Computed properties of Sr2CuGa3 (P-6m2)

Sr2CuGa3 was derived from Sr2PdGa3 (P-6m2; itself a constructed crystal) by replacing Pd by Cu.

Method
We optimised the atoms and lattice with plane-wave r2SCAN in our DFT code, keeping the symmetry. For comparison we relaxed it with PBEsol (our DFT code).

Computing times, on virtual CPUs of a shared AMD EPYC server
Method | k-points | One run
r2SCAN (our DFT code) | 10×10×4 | 53 s on 1 CPU
PBEsol (our DFT code) | 10×10×4 | 26 s on 1 CPU
MS2 (GPAW) | 10×10×4 | not given
MS-PBEl (VASP) | 10×10×4 | not given
HSE06 (our DFT code) | 8×8×3 | 40 s on 4 CPUs
One run is the wall time to compute the 6-atom cell from scratch, at fixed geometry with those k-points, plus any analysis of its bands, orbitals and charges, which differs between methods.

The plasma energy is the unscreened one, from the bands' slopes on the Fermi surface, which was sampled on a fine grid of its own, and not on the k-mesh. It is not the plasmon's energy, which is shifted by transitions between bands. Among metals that have been measured, Drude fits to optical data mostly come within 10% of such values for simple and noble metals. They are up to about 40% lower for transition metals and their compounds, and lower still for strongly correlated ones. The mean over directions is a root mean square, and can be far from the value in any one direction: here the values in the basal plane and along c differ by a factor of up to 2.9. The resistivity is only the part that phonons cause in a perfect, ordered crystal, by the Boltzmann equation with harmonic phonons and no thermal expansion. In tests, half of 74 compounds measured 1.1 to 2 times r2SCAN's value, or 1.2 to 2.1 times PBEsol's, in part from their defects. A quarter measured more, carbides often several times as much, and a few about a third less than was computed. The mean over directions is the inverse of the mean conductivity, and is near a polycrystal's value.

Properties
Property | r2SCAN | PBEsol
Formation energy (eV/atom) | −0.436 | −0.376
Volume per atom (Å³) | 24.93 | 23.90
Resistivity from phonons at 300 K (mean over directions), in μΩ cm | 36.7 | 38.3
Drude plasma energy (mean over directions), in eV | 4.53 | 4.58

It has no band gap in r2SCAN. It has none in HSE06 either.

Stability
At 0 K, r2SCAN finds no imaginary vibration in a supercell of 192 atoms.

Structure
The crystal is hexagonal (P-6m2). Its primitive cell in fractional coordinates:
a, b, c = 4.282, 4.282, 9.42 Å; α, β, γ = 90°, 90°, 120°
Ga 0.3333 0.6667 0.5
Ga 0.6667 0.3333 0
Ga 0.6667 0.3333 0.5
Sr 0 0 0.2442
Sr 0 0 0.7558
Cu 0.3333 0.6667 0